Relaxed point defects in Ba2MgMoO6 (Fm-3m)

Each is one defect in a periodic cell, named by the atoms that it adds and removes. Nearby atoms may have rearranged, and its site needn't be the most stable one. Unless it was free, the lattice is the bulk crystal's, which may come from another functional.

Mo in place of one O atom (Ba12Mg6Mo7O35, charge +6), loosely relaxed in r2SCAN:
60
Lattice="8.0982 4.0491 -4.0491 4.0491 -8.0982 -4.0491 -4.0491 -4.0491 -8.0982" pbc="T T T"
Ba 5.995 -6.045 -14.187
O 1.937 -8.123 -12.166
Mg 4.084 -8.018 -12.198
O 6.245 -8.042 -12.247
O 8.099 -6.218 -12.204
O 3.958 -6.002 -12.088
O 5.928 -4.253 -12.15
Mo 4.065 -4.146 -12.09
Mg 7.98 -4.093 -12.109
O 4.463 -2.088 -12.094
O -0.018 -8.118 -10.268
O 4.03 -4.071 -10.174
Ba 2.076 -1.989 -10.159
Ba 1.939 -6.08 -10.127
Ba 6.064 -6.012 -10.066
Ba 1.985 -9.924 -9.967
O 4.038 -8.033 -10.033
O 8.079 -4.09 -9.984
Ba 6.013 -2.207 -9.803
O -0.542 -4.082 -9.712
Mo -2.065 -4.889 -8.555
Mo 4.104 -8.075 -8.23
O 1.893 -4.202 -8.18
O 5.875 -0.007 -8.169
O -0.661 -6.057 -8.122
Mg 4.034 -4.093 -8.072
Mo 8.058 -4.088 -8.056
O 8.067 -2.162 -8.072
O 3.966 -1.832 -8.12
Mg 7.976 -0.085 -8.114
O 4.067 -6.223 -7.963
O 8.073 -6.005 -8.014
O 6.142 -4.092 -8.035
O 10.011 -4.101 -8.05
O 0.034 -1.968 -8.026
O 2.188 -8.043 -7.933
Mo 0.146 -3.74 -7.909
Mo 4.044 0.041 -7.801
O -2.719 -3.929 -7.175
O -0.075 -4.053 -6.154
Ba 1.928 -6.064 -6.067
Ba 6.058 -5.919 -6.133
O 8.116 -4.043 -6.148
O 4.043 -3.981 -6.01
Ba 2.115 -2.019 -5.998
Ba 6.104 -2.036 -6.011
O 4.049 0.047 -6.03
Ba 6.144 2.063 -5.997
O 7.986 -0.035 -5.935
O 2.048 -4.112 -4.216
Mg 3.718 -7.814 -4.141
O 3.961 -5.921 -4.117
Mo 4.125 -4.066 -4.119
O 1.919 -0.049 -4.084
O 4.06 -2.107 -4.04
O -0.08 -1.886 -4.048
Mg 4.015 0.017 -3.948
O 6.175 0.112 -3.934
Ba 1.924 -2.507 -2.506
O 0.655 -0.142 -1.729

Mo in place of one O atom (Ba12Mg6Mo7O35, charge +8), loosely relaxed in r2SCAN:
60
Lattice="8.0982 4.0491 -4.0491 4.0491 -8.0982 -4.0491 -4.0491 -4.0491 -8.0982" pbc="T T T"
Ba 6.001 -6.017 -14.163
O 6.256 -8.075 -12.285
O 1.965 -8.089 -12.175
Mg 4.108 -8.096 -12.226
O 8.097 -6.236 -12.244
O 4.458 -2.129 -12.173
O 3.994 -6.082 -12.1
Mo 4.058 -4.292 -12.102
O 5.938 -4.203 -12.139
Mg 8.016 -4.151 -12.105
O 0.013 -8.048 -10.249
O 4.038 -4.068 -10.213
Ba 2.084 -2.006 -10.174
O 4.074 -8.064 -10.065
Ba 1.987 -6.136 -10.147
Ba 6.105 -6.034 -10.065
Ba 2.001 -9.898 -9.971
O 8.105 -4.097 -9.988
Ba 6.063 -2.24 -9.756
O -0.85 -4.066 -9.539
Mo -2.422 -4.935 -8.497
Mo 4.097 -8.068 -8.269
O 1.892 -4.173 -8.212
O 5.891 -0.013 -8.196
Mg 4.084 -4.091 -8.084
O 8.107 -2.176 -8.073
O 0.054 -2.1 -8.055
O 3.98 -1.855 -8.141
Mg 8.009 -0.079 -8.093
O 2.179 -8.031 -7.966
O 4.049 -6.213 -7.993
O 8.09 -6.028 -8.019
O -0.765 -5.774 -7.969
O 10.015 -4.153 -8.036
O 6.159 -4.112 -8.044
Mo 8.073 -4.113 -8.049
Mo 0.184 -3.864 -7.927
Mo 4.057 0.023 -7.839
O -2.784 -3.936 -7.111
O 8.12 -4.069 -6.155
O -0.017 -4.028 -6.172
Ba 1.96 -6.084 -6.051
Ba 6.047 -5.901 -6.146
Ba 6.112 -2.045 -6.062
O 4.054 0.041 -6.07
O 4.052 -3.952 -6.014
Ba 2.124 -1.993 -6.012
Ba 6.138 2.052 -6.024
O 8.028 -0.046 -5.919
O 2.086 -4.081 -4.216
O 4.026 -5.838 -4.082
Mo 4.157 -3.993 -4.132
Mg 3.61 -7.602 -4.036
O 4.088 -2.053 -4.042
O -0.068 -1.865 -4.016
O 1.903 -0.035 -4.02
Mg 4.047 0.029 -4.045
O 6.206 0.062 -3.958
Ba 1.993 -2.479 -2.518
O 0.517 -0.1 -1.643

Mo in place of one O atom (Ba12Mg6Mo7O35, charge -2), loosely relaxed in r2SCAN:
60
Lattice="8.0982 4.0491 -4.0491 4.0491 -8.0982 -4.0491 -4.0491 -4.0491 -8.0982" pbc="T T T"
Ba 6.048 -6.055 -14.147
O 6.168 -8.058 -12.223
O 8.116 -6.155 -12.157
O 4.034 -5.973 -12.153
O 6.004 -4.065 -12.18
Mo 4.076 -4.02 -12.153
O 4.155 -2.025 -12.153
O 1.997 -8.107 -12.143
Mg 4.06 -8.093 -12.138
O 0.064 -8.153 -10.213
Ba 6.068 -6.124 -10.165
O 4.076 -4.045 -10.24
Ba 1.997 -6.018 -10.059
O 0.047 -4.045 -10.146
O 4.149 0.004 -10.122
Ba 2.136 -9.992 -9.984
O 4.065 -8.07 -9.985
O 8.009 -4.053 -10.037
Ba 1.956 -2.111 -10.038
Ba 6.092 -2.099 -10.05
Mg 0.013 -8.088 -8.088
O 4.105 -6.175 -8.062
O 0.002 -6.081 -8.101
O 8.04 -5.957 -8.128
Mg 4.027 -4.055 -8.094
Mg 11.671 -4.068 -8.077
Mo -2.241 -4.045 -8.11
Mo -0.156 -4.033 -8.118
O 2.047 -4.05 -8.1
O 6.087 -4.036 -8.113
Mo 7.992 -4.034 -8.116
O 9.882 -4.009 -8.14
O 8.01 -2.113 -8.096
O 0.045 -2.004 -8.105
O 4.076 -1.909 -8.102
Mo 4.075 0.004 -8.128
O 6.004 0.031 -8.085
O 2.167 -8.116 -7.951
Mo 4.143 -8.091 -8.03
Ba 1.962 -5.981 -6.17
Ba 6.138 -5.975 -6.174
O 8.041 -4.021 -6.191
O 4.035 0.003 -6.175
O 0.002 -4.048 -6.069
Ba 1.996 -2.09 -6.13
Ba 6.05 2 -6.093
O 4.274 -8.115 -6.021
O 4.105 -4.089 -5.974
Ba 6.068 -1.986 -6.025
O 8.116 0.009 -5.994
Mg 0.013 -4.061 -4.062
Mo 4.143 -4.12 -4.057
O 4.065 -2.166 -4.079
Mg 4.06 -0.011 -4.057
O 6.17 0.076 -4.092
O 4.278 -6.131 -4.034
O 2.169 -4.201 -4.034
O 0.064 -1.936 -3.996
O 1.997 -0.006 -4.042
Ba 2.136 -2.166 -2.159

Mo in place of one O atom (Ba12Mg6Mo7O35, charge +3, atomic moments summing to 0.9 μB), loosely relaxed in r2SCAN:
60
Lattice="8.0982 4.0491 -4.0491 4.0491 -8.0982 -4.0491 -4.0491 -4.0491 -8.0982" pbc="T T T"
Ba 6.101 -6.045 -14.207
O 6.287 -8.065 -12.309
O 1.889 -8.086 -12.175
Mg 4.072 -8.036 -12.175
O 8.169 -6.233 -12.211
O 4.04 -5.966 -12.178
Mo 4.123 -4.075 -12.184
O 6 -4.192 -12.074
Mg 8.035 -4.025 -12.137
O 4.482 -2.027 -12.141
O 4.692 -0.028 -10.44
O -0.084 -8.058 -10.266
Ba 2.013 -6.073 -10.179
O 3.958 -4.102 -10.207
Ba 2.199 -1.983 -10.183
Ba 1.99 -9.889 -10.101
O 4.064 -8.052 -10.072
Ba 6.049 -6.116 -10.093
O 0.065 -3.993 -10.146
O 8.102 -4.128 -9.962
Ba 5.935 -2.608 -9.607
Mo 0.082 -3.784 -8.335
O 0.009 -1.983 -8.172
Mo 4.012 -8.06 -8.134
O 2.056 -8.011 -8.137
O 4.009 -6.164 -8.118
O 8.16 -6.035 -8.067
O -0.408 -5.935 -8.084
O 8.095 -2.202 -8.061
O 3.973 -1.923 -8.07
Mg 8.034 -0.031 -8.14
O 1.888 -4.181 -7.993
Mg 3.899 -4.157 -8.011
Mo 8.16 -4.161 -7.997
O 10.067 -4.115 -8.039
O 5.966 -0.1 -8.018
O 6.202 -4.242 -7.903
Mo 4.112 0.003 -7.927
Mo -1.844 -4.792 -7.333
O 3.993 -8.072 -6.21
O -0.324 -3.996 -6.242
Ba 1.862 -6.075 -6.083
Ba 5.957 -6.059 -6.105
O 8.17 -4.079 -6.122
O 4.016 0.023 -6.131
Ba 6.125 2.069 -6.091
O 4.005 -4.019 -6.005
Ba 6.116 -2.073 -6.004
Ba 1.981 -2.017 -6.049
O 8.151 0.021 -5.98
Mg 3.864 -7.957 -4.237
O 3.989 -5.944 -4.118
O 2.055 -4.021 -4.142
Mo 4.009 -4.027 -4.102
O 4.047 -2.083 -4.111
O -0.09 -1.897 -4.097
O 1.89 0.013 -4.064
Mg 4.077 0.015 -4.061
O 6.26 0.137 -4.111
Ba 1.982 -2.053 -2.235

Mo in place of one O atom (Ba12Mg6Mo7O35, charge +1, atomic moments summing to 0.9 μB), loosely relaxed in r2SCAN:
60
Lattice="8.0982 4.0491 -4.0491 4.0491 -8.0982 -4.0491 -4.0491 -4.0491 -8.0982" pbc="T T T"
Ba 6.093 -6.043 -14.203
O 6.259 -8.049 -12.297
O 1.895 -8.081 -12.168
Mg 4.063 -8.06 -12.17
O 8.168 -6.176 -12.2
O 4.038 -5.957 -12.182
Mo 4.124 -4.056 -12.178
O 6.007 -4.16 -12.084
Mg 8.049 -4.003 -12.14
O 4.46 -1.995 -12.128
O -0.069 -8.074 -10.258
O 3.989 -4.099 -10.216
O 0.03 -3.998 -10.179
O 4.461 -0.033 -10.166
Ba 2.028 -9.965 -10.133
O 4.05 -8.043 -10.07
Ba 6.088 -6.149 -10.133
Ba 1.979 -6.031 -10.131
Ba 2.12 -2.043 -10.117
O 8.098 -4.112 -9.961
Ba 5.943 -2.544 -9.614
Mo -0.045 -3.855 -8.305
O 0.03 -1.982 -8.162
Mg 8.05 -0.021 -8.158
Mo 4.018 -8.069 -8.132
O 2.07 -8.024 -8.139
O 4.032 -6.166 -8.113
O -0.278 -5.961 -8.104
O 8.151 -6.04 -8.089
O 3.989 -1.944 -8.061
Mo 4.123 0.018 -8.104
Mo 8.162 -4.164 -7.996
O 1.93 -4.128 -8.033
Mg 3.897 -4.145 -8.016
O 10.064 -4.127 -8.035
O 8.097 -2.199 -8.048
O 6.007 -0.076 -8.001
O 6.204 -4.237 -7.924
Mo -1.86 -4.791 -7.371
O 3.996 -8.072 -6.198
O -0.278 -4.058 -6.2
O 4.037 0.022 -6.204
Ba 5.979 -6.074 -6.086
Ba 1.849 -6.03 -6.131
O 8.151 -4.072 -6.121
Ba 1.979 -2.029 -6.13
Ba 6.093 2.043 -6.117
O 4.032 -4.048 -5.994
Ba 6.089 -2.027 -6.011
O 8.168 0.039 -5.984
Mg 3.866 -7.982 -4.178
O 3.996 -5.963 -4.089
O 2.07 -4.022 -4.137
Mo 4.018 -4.029 -4.091
O 4.049 -2.091 -4.118
O -0.068 -1.903 -4.086
O 1.895 0.008 -4.079
Mg 4.063 0.01 -4.101
O 6.259 0.137 -4.112
Ba 2.027 -2.027 -2.196

Mo in place of one O atom (Ba12Mg6Mo7O35, charge +5, atomic moments summing to 0.9 μB), loosely relaxed in r2SCAN:
60
Lattice="8.0982 4.0491 -4.0491 4.0491 -8.0982 -4.0491 -4.0491 -4.0491 -8.0982" pbc="T T T"
Ba 5.983 -6.047 -14.166
O 1.936 -8.136 -12.157
O 6.241 -8.055 -12.241
Mg 4.073 -8.029 -12.176
O 8.086 -6.222 -12.202
O 5.929 -4.15 -12.162
O 3.987 -5.98 -12.092
Mo 4.043 -4.085 -12.098
Mg 7.993 -4.038 -12.109
O 4.288 -2.07 -12.129
O -0.011 -8.123 -10.249
O 4.031 -4.06 -10.181
Ba 1.944 -6.073 -10.111
Ba 6.042 -6.009 -10.084
Ba 2.038 -2.007 -10.143
Ba 1.991 -9.947 -9.977
O 4.039 -8.05 -10.008
O 8.069 -4.09 -9.989
Ba 6.019 -2.206 -9.867
O -0.449 -4.065 -9.813
Mo -2.017 -4.806 -8.625
Mo 4.115 -8.082 -8.184
O 1.93 -4.181 -8.188
Mg 11.819 -3.851 -8.188
O 5.869 -0.008 -8.167
O -0.46 -5.921 -8.069
Mg 4.03 -4.091 -8.074
Mo 8.042 -4.08 -8.057
O 8.046 -2.156 -8.08
O 3.974 -1.836 -8.124
Mg 7.971 -0.086 -8.104
O 4.075 -6.219 -7.98
O 8.061 -5.995 -8.029
O 6.128 -4.087 -8.034
O 9.988 -4.077 -8.042
O 0.044 -1.999 -8.039
O 2.191 -8.054 -7.922
Mo 0.146 -3.795 -7.9
Mo 4.043 0.033 -7.796
O -2.716 -3.98 -7.151
Ba 1.943 -6.079 -6.061
Ba 6.062 -5.948 -6.115
O -0.034 -4.02 -6.121
O 8.098 -4.04 -6.144
O 4.04 -4.01 -5.998
Ba 2.103 -2.026 -5.996
Ba 6.103 -2.039 -5.998
O 4.048 0.04 -6.026
O 7.976 -0.044 -5.956
Ba 6.133 2.065 -5.995
O 2.059 -4.135 -4.185
O 3.966 -5.957 -4.086
Mo 4.118 -4.096 -4.105
O 1.933 -0.055 -4.103
O 4.053 -2.138 -4.041
O -0.069 -1.906 -4.043
Mg 4.003 0.007 -3.911
O 6.155 0.089 -3.94
Ba 1.927 -2.519 -2.474
O 0.571 -0.124 -1.825

Mo in place of one O atom (Ba12Mg6Mo7O35, charge +7, atomic moments summing to 0.9 μB), loosely relaxed in r2SCAN:
60
Lattice="8.0982 4.0491 -4.0491 4.0491 -8.0982 -4.0491 -4.0491 -4.0491 -8.0982" pbc="T T T"
Ba 6.004 -6.038 -14.18
O 6.247 -8.056 -12.261
O 1.951 -8.115 -12.168
Mg 4.096 -8.064 -12.205
O 8.093 -6.221 -12.214
O 3.966 -6.042 -12.09
Mo 4.058 -4.231 -12.092
O 5.926 -4.232 -12.141
Mg 7.986 -4.084 -12.101
O 4.499 -2.078 -12.113
O -0.007 -8.09 -10.264
O 4.032 -4.069 -10.19
Ba 2.086 -1.991 -10.166
Ba 1.954 -6.112 -10.128
Ba 6.089 -6.029 -10.06
Ba 1.989 -9.905 -9.956
O 4.052 -8.047 -10.044
O 8.087 -4.089 -9.977
Ba 6.036 -2.211 -9.788
O -0.669 -4.094 -9.655
Mo -2.239 -4.914 -8.528
Mo 4.104 -8.072 -8.242
O 1.887 -4.185 -8.182
O 5.879 -0.005 -8.184
O -0.676 -5.951 -8.071
Mg 4.062 -4.091 -8.076
O 8.08 -2.165 -8.067
O 3.973 -1.84 -8.131
Mg 7.985 -0.081 -8.111
O 4.064 -6.217 -7.977
O 8.08 -6.013 -8.012
O 6.149 -4.097 -8.038
Mo 8.065 -4.097 -8.047
O 10.013 -4.118 -8.035
O 0.058 -2.048 -8.044
O 2.188 -8.034 -7.943
Mo 0.156 -3.819 -7.933
Mo 4.048 0.038 -7.815
O -2.727 -3.896 -7.16
O -0.071 -4.055 -6.179
Ba 1.939 -6.074 -6.057
Ba 6.054 -5.916 -6.136
O 8.114 -4.053 -6.145
O 4.049 -3.968 -6.014
Ba 2.115 -2.004 -6.006
Ba 6.101 -2.04 -6.039
O 4.054 0.044 -6.046
Ba 6.141 2.061 -6.004
O 8.003 -0.035 -5.918
O 2.056 -4.096 -4.23
Mg 3.671 -7.714 -4.107
O 3.974 -5.881 -4.105
Mo 4.143 -4.035 -4.127
O 1.916 -0.044 -4.057
O 4.077 -2.087 -4.043
O -0.076 -1.879 -4.035
Mg 4.026 0.021 -3.986
O 6.19 0.093 -3.938
Ba 1.956 -2.506 -2.521
O 0.589 -0.128 -1.706

Mo in place of one O atom (Ba12Mg6Mo7O35, charge -1, atomic moments summing to 0.9 μB), loosely relaxed in r2SCAN:
60
Lattice="8.0982 4.0491 -4.0491 4.0491 -8.0982 -4.0491 -4.0491 -4.0491 -8.0982" pbc="T T T"
Ba 6.051 -6.056 -14.148
O 6.187 -8.056 -12.218
O 8.116 -6.155 -12.157
O 4.035 -5.964 -12.151
O 5.987 -4.079 -12.178
Mo 4.077 -4.024 -12.152
O 4.153 -2.035 -12.151
O 1.991 -8.087 -12.139
Mg 4.061 -8.091 -12.139
O 0.063 -8.158 -10.213
Ba 6.07 -6.118 -10.159
O 0.042 -4.044 -10.151
O 4.074 -4.046 -10.24
Ba 1.991 -6.015 -10.052
O 4.147 0.002 -10.113
Ba 2.135 -9.99 -9.982
O 4.07 -8.066 -9.972
O 8.012 -4.053 -10.037
Ba 1.956 -2.113 -10.036
Ba 6.088 -2.102 -10.045
Mg 0.005 -8.088 -8.088
O 4.109 -6.176 -8.056
O -0.031 -6.077 -8.104
O 8.051 -5.955 -8.131
O 2.036 -4.052 -8.098
Mg 4.023 -4.056 -8.093
Mg 11.667 -4.074 -8.073
Mo -2.244 -4.037 -8.115
Mo -0.158 -4.027 -8.124
O 6.094 -4.038 -8.111
Mo 7.997 -4.032 -8.117
O 9.88 -4 -8.15
O 8.013 -2.111 -8.096
O 0.039 -1.999 -8.106
O 4.073 -1.909 -8.102
Mo 4.076 0.003 -8.124
O 5.988 0.029 -8.072
Mo 4.148 -8.088 -8.028
O 2.189 -8.112 -7.946
Ba 1.95 -5.976 -6.175
Ba 6.141 -5.977 -6.173
O 8.051 -4.018 -6.194
O 4.036 0.001 -6.185
O -0.03 -4.045 -6.073
Ba 1.99 -2.096 -6.134
Ba 6.052 2.001 -6.094
O 4.29 -8.116 -6.021
O 4.109 -4.094 -5.973
Ba 6.07 -1.99 -6.032
O 8.116 0.009 -5.994
Mg 0.004 -4.061 -4.062
Mo 4.148 -4.122 -4.06
O 4.07 -2.178 -4.084
O 1.991 -0.011 -4.061
Mg 4.061 -0.01 -4.059
O 6.188 0.071 -4.094
O 4.294 -6.131 -4.034
O 2.191 -4.205 -4.037
O 0.063 -1.936 -3.992
Ba 2.135 -2.168 -2.161

Mo in place of one Ba atom (Ba11Mg6Mo7O36, charge +4), loosely relaxed in r2SCAN:
60
Lattice="8.0982 4.0491 -4.0491 4.0491 -8.0982 -4.0491 -4.0491 -4.0491 -8.0982" pbc="T T T"
Ba 5.789 -6.084 -14.149
O 6.274 -8.018 -12.305
O 8.093 -5.982 -12.33
Mg 3.992 -8.132 -12.077
O 3.931 -5.979 -12.126
Mo 3.954 -4.012 -12.118
O 5.865 -4.025 -12.082
O 3.977 -2.07 -12.083
Mg 7.81 -3.956 -12.005
O 1.771 -8.385 -11.675
O 3.952 -4.045 -10.21
Mo 0.938 -9.761 -10.082
O -0.194 -8.278 -10.051
Ba 2.014 -6.055 -10.069
Ba 6.035 -5.974 -10.147
Ba 1.955 -2.035 -10.108
Ba 6.071 -1.949 -10.119
O 4.502 0.542 -10.06
O 4.341 -8.081 -10.035
O 0.054 -4.068 -10.006
O 8.13 -4.053 -10.03
O 2.208 -9.102 -9.089
Mo 4.343 -8.193 -8.177
O -1.916 -4.1 -8.177
Mg 4.014 -4.141 -8.185
O 4.066 -1.807 -8.201
O 3.918 -6.314 -8.129
O 0.051 -6.036 -8.082
O 8.074 -5.954 -8.09
O 6.114 -4.064 -8.134
Mo 8.046 -4.052 -8.079
Mo -0.039 -4.016 -8.051
O 0.017 -2.128 -8.103
O 8.021 -2.107 -8.097
O 1.955 -4.053 -8.036
O 9.98 -4.008 -8.005
Mo 4.085 0.007 -7.975
O 5.949 0.063 -7.957
O 3.91 -8.119 -6.279
O -0.004 -4.071 -6.166
Ba 1.954 -2.083 -6.208
O 3.96 0.097 -6.172
Ba 1.954 -6.105 -6.088
O 7.951 -4.049 -6.128
Ba 6.139 -1.975 -6.099
Ba 6.1 2.076 -6.065
Ba 6.118 -6.107 -6.013
O 4.167 -4.079 -5.979
O 8.074 0.047 -5.958
Mo 3.993 -3.982 -4.202
Mg 4.026 -8.091 -4.091
O 2.191 -4.117 -4.08
Mg -0.087 -3.992 -4.085
O 6.104 0.028 -4.094
O 4.11 -2.183 -4.012
O 0.267 -1.945 -4.016
O 2.066 0.047 -3.953
Mg 4.11 0.084 -3.957
O 4.094 -6.001 -3.844
Ba 2.016 -2.044 -1.911

Mo in place of one Ba atom (Ba11Mg6Mo7O36, charge +3, atomic moments summing to 0.9 μB), loosely relaxed in r2SCAN:
60
Lattice="8.0982 4.0491 -4.0491 4.0491 -8.0982 -4.0491 -4.0491 -4.0491 -8.0982" pbc="T T T"
Mg 8.097 -8.074 -16.15
Ba 5.816 -6.068 -14.176
O 6.243 -8.076 -12.277
O 8.032 -6.007 -12.246
Mg 3.989 -8.12 -12.1
O 1.883 -8.027 -12.083
O 4.004 -5.955 -12.13
Mo 3.97 -4.013 -12.12
O 5.884 -3.989 -12.093
O 3.964 -2.074 -12.095
Mg 7.834 -3.926 -12.033
O 0.245 -10.014 -11.78
Ba 6.057 -5.994 -10.155
O 3.961 -4.048 -10.21
O -0.077 -8.206 -10.088
O 4.336 -8.082 -10.054
Ba 1.988 -6.069 -10.097
Ba 1.961 -2.046 -10.125
Ba 6.054 -1.953 -10.122
O 0.035 -4.058 -10.021
O 8.135 -4.035 -10.044
O 4.299 0.386 -9.99
Mo 0.953 -9.833 -9.836
O 2.203 -8.945 -8.961
Mo 4.305 -8.186 -8.188
O 3.881 -6.304 -8.162
Mg 4.004 -4.156 -8.165
O -1.928 -4.128 -8.179
O 0.061 -6.018 -8.075
O 8.109 -5.96 -8.102
O 6.128 -4.089 -8.135
Mo 8.063 -4.053 -8.095
Mo -0.048 -4.014 -8.061
O 1.93 -4.038 -8.061
O -0.005 -2.125 -8.116
O 8 -2.108 -8.104
O 4.066 -1.913 -8.143
O 9.998 -3.975 -8.033
Mo 4.048 -0.103 -8.002
O 5.926 0.072 -8
O 3.894 -8.107 -6.294
O -0.014 -4.074 -6.169
O 8.011 -4.054 -6.159
Ba 1.944 -2.114 -6.156
O 3.967 0.061 -6.179
Ba 1.975 -6.092 -6.09
Ba 6.141 -2.017 -6.068
Ba 6.086 2.068 -6.075
Ba 6.104 -6.087 -6.008
O 4.085 -4.145 -5.982
O 8.065 0.047 -5.964
Mo 4.056 -3.974 -4.169
O 2.198 -4.189 -4.063
Mg -0.067 -4.007 -4.077
O 6.11 0 -4.088
O 3.979 -2.148 -4.029
O 0.269 -1.95 -4.011
O 2.032 0.087 -3.958
Mg 4.086 0.054 -3.989
Ba 2.03 -2.051 -1.942

Mo in place of one Mg atom (Ba12Mg5Mo7O36, charge +4), loosely relaxed in r2SCAN:
60
Lattice="8.0982 4.0491 -4.0491 4.0491 -8.0982 -4.0491 -4.0491 -4.0491 -8.0982" pbc="T T T"
Ba 6.074 -6.061 -14.18
Mg 4.05 -8.157 -12.204
O 1.912 -8.133 -12.156
O 6.188 -8.109 -12.181
O 8.081 -6.201 -12.18
O 4.032 -6.006 -12.138
Mo 4.041 -4.173 -12.144
O 5.937 -4.022 -12.133
Mg 8.098 -4.046 -12.142
O 4.04 -1.927 -12.142
O 0.017 -8.133 -10.248
O 4.041 -4.037 -10.237
O 4.04 0 -10.213
Ba 2.024 -10.132 -10.109
O 4.068 -8.092 -10.053
Ba 2 -6.078 -10.107
Ba 6.099 -6.06 -10.123
Ba 2.023 -2.024 -10.123
Ba 6.073 -2.016 -10.128
O -0.039 -4.051 -9.989
O 8.136 -4.048 -10.002
Mo 4.057 -8.096 -8.221
O 2.161 -8.087 -8.07
O 4.058 -6.19 -8.085
O -0.038 -5.954 -8.094
O 8.137 -5.942 -8.098
O -2.121 -4.052 -8.09
Mo 0.101 -4.055 -8.089
O 1.936 -4.058 -8.09
Mg 4.05 -4.05 -8.097
O 6.163 -4.042 -8.106
Mo 7.999 -4.042 -8.101
O 10.215 -4.045 -8.1
O -0.037 -2.157 -8.095
O 8.135 -2.143 -8.098
O 4.041 -1.91 -8.11
O 5.939 -0.011 -8.123
Mo 4.042 -0.002 -7.977
O -0.036 -4.05 -6.19
O 8.137 -4.048 -6.202
Ba 2.028 -6.082 -6.063
Ba 6.075 -6.073 -6.071
Ba 2.003 -2.04 -6.07
Ba 6.097 -2.024 -6.088
O 4.032 -0.007 -6.141
Ba 6.076 2.032 -6.085
O 4.057 -8.096 -5.974
O 4.057 -4.062 -5.957
O 8.081 0.036 -5.943
O 2.161 -4.075 -4.059
O 4.068 -2.095 -4.054
O 4.056 -6.165 -4.046
Mg 0.001 -4.052 -4.05
Mo 4.058 -3.932 -4.049
O 0.017 -1.895 -4.012
O 1.91 0.01 -4.012
O 6.188 0.034 -4.036
Mg 4.049 0.057 -3.99
Ba 2.023 -2.039 -2.014
Mo 0.001 -0.002 0

One Mg vacancy (Ba26Mg12Mo13O78, charge -2), relaxed in r2SCAN:
129
Lattice="12.1473 0 -4.0491 4.0491 -12.1473 0 0 4.0491 -12.1473" pbc="T T T"
O 12.115 -8.1 -14.263
O 12.143 -0.039 -14.254
Ba 10.123 -6.086 -14.171
Ba 14.227 -6.126 -14.224
Ba 10.127 -2.029 -14.18
Ba 10.176 2.076 -14.227
O 12.157 -4.072 -14.078
O 8.105 0.004 -14.087
Mo 12.162 -4.065 -12.158
O 14.087 -4.054 -12.151
O 10.227 -4.05 -12.15
O 4.063 -2.066 -12.15
O 12.156 -2.132 -12.154
O 8.115 -1.927 -12.152
O 6.182 0.007 -12.157
Mo 8.115 0.011 -12.162
O 10.036 0.003 -12.163
Mg 12.149 0 -12.157
O 8.122 1.931 -12.157
O 6.293 -8.096 -12.139
Mo 8.125 -8.096 -12.142
O 10.082 -8.1 -12.134
Mg 12.158 -8.1 -12.147
O 14.255 -8.094 -12.11
O 8.142 -6.154 -12.143
O 12.164 -5.986 -12.149
O 4.058 -5.856 -12.146
Mo 4.055 -4.023 -12.146
O 6 -4.01 -12.144
Mg 8.103 -4.05 -12.145
O 1.934 -0.032 -12.149
Mg 4.05 0.01 -12.149
O 4.089 2.107 -12.144
O 12.151 2.116 -12.117
O 8.137 -8.095 -10.197
Ba 6.031 -6.116 -10.166
O 12.151 -4.066 -10.22
O 4.053 -4.006 -10.204
O 8.098 0.002 -10.227
Ba 1.974 2.08 -10.176
Ba 10.129 -6.082 -10.121
Ba 14.18 -6.078 -10.118
Ba 2.026 -2.024 -10.136
Ba 6.076 -2.019 -10.131
Ba 10.132 -2.026 -10.128
O 12.151 -0.012 -10.081
Ba 6.079 2.033 -10.127
Ba 10.136 2.024 -10.124
O 12.155 -8.107 -10.014
O 8.101 -4.052 -10.028
O 4.048 0.017 -10.036
O 4.052 -8.087 -9.906
O 12.151 -10.037 -8.093
Mo 4.052 -8.092 -8.073
O 5.994 -8.093 -8.055
Mg 8.098 -8.095 -8.094
O 10.22 -8.103 -8.083
Mo 12.158 -8.113 -8.082
O 14.079 -8.107 -8.075
O 12.15 -6.178 -8.098
O 4.052 -6.147 -8.06
O 8.096 -5.978 -8.098
Mg 12.145 -4.054 -8.098
Mg 4.052 -4.044 -8.099
O 6.169 -4.048 -8.102
Mo 8.098 -4.049 -8.098
O 10.028 -4.05 -8.095
O 8.101 -2.119 -8.099
O 12.145 -1.95 -8.137
O 4.047 -1.92 -8.099
O 2.118 0.01 -8.122
Mo 4.039 0.015 -8.115
O 5.977 0.005 -8.115
Mg 8.099 -0.003 -8.103
O 10.203 -0.005 -8.142
Mo 12.145 -0.006 -8.124
O 4.046 1.94 -8.104
O 12.145 -0.011 -6.291
O 12.149 -8.115 -6.161
O 8.096 -4.046 -6.169
O 4.042 0.009 -6.182
Ba 6.061 -10.122 -6.073
Ba 10.118 -10.13 -6.07
O 4.046 -8.086 -6.116
Ba 6.065 -6.071 -6.069
Ba 10.121 -6.079 -6.066
Ba 14.171 -6.074 -6.061
Ba 2.017 -2.02 -6.079
Ba 6.068 -2.016 -6.076
Ba 14.223 -10.178 -6.021
O 8.099 -8.1 -5.97
O 12.144 -4.092 -5.993
O 4.046 -4.032 -5.977
Ba 10.166 -1.982 -6.031
O 8.06 -0.003 -6
O 4.047 -10.213 -4.08
O 12.109 -10.205 -4.054
O 10.197 -4.088 -4.053
Mo 12.142 -4.075 -4.051
Mg 8.094 -4.048 -4.052
O 12.139 -2.242 -4.051
O 8.055 -1.944 -4.054
O 1.942 -0.004 -4.087
Mg 4.039 0.002 -4.05
O 6.115 0.002 -4.063
Mo 8.072 -0.002 -4.055
O 9.904 -0.002 -4.058
O 8.075 -10.029 -4.04
Mg 4.048 -8.098 -4.04
O 6.161 -8.101 -4.034
Mo 8.082 -8.109 -4.035
O 10.015 -8.104 -4.04
Mg 12.147 -8.108 -4.048
O 14.263 -8.066 -4.048
O 8.082 -6.171 -4.045
O 4.041 -5.965 -4.043
O 12.134 -6.032 -4.047
O 2.11 -4.044 -4.047
Mo 4.035 -4.033 -4.039
O 5.97 -4.048 -4.047
O 4.033 -2.111 -4.047
O 8.092 -8.102 -2.11
O 4.04 -4.026 -2.118
Ba 6.021 -10.174 -1.97
Ba 6.07 -6.069 -2.017
Ba 1.97 -1.972 -1.973
Ba 6.074 -2.012 -2.026
O 4.054 -8.059 -1.943
O 4.082 0.002 -1.934
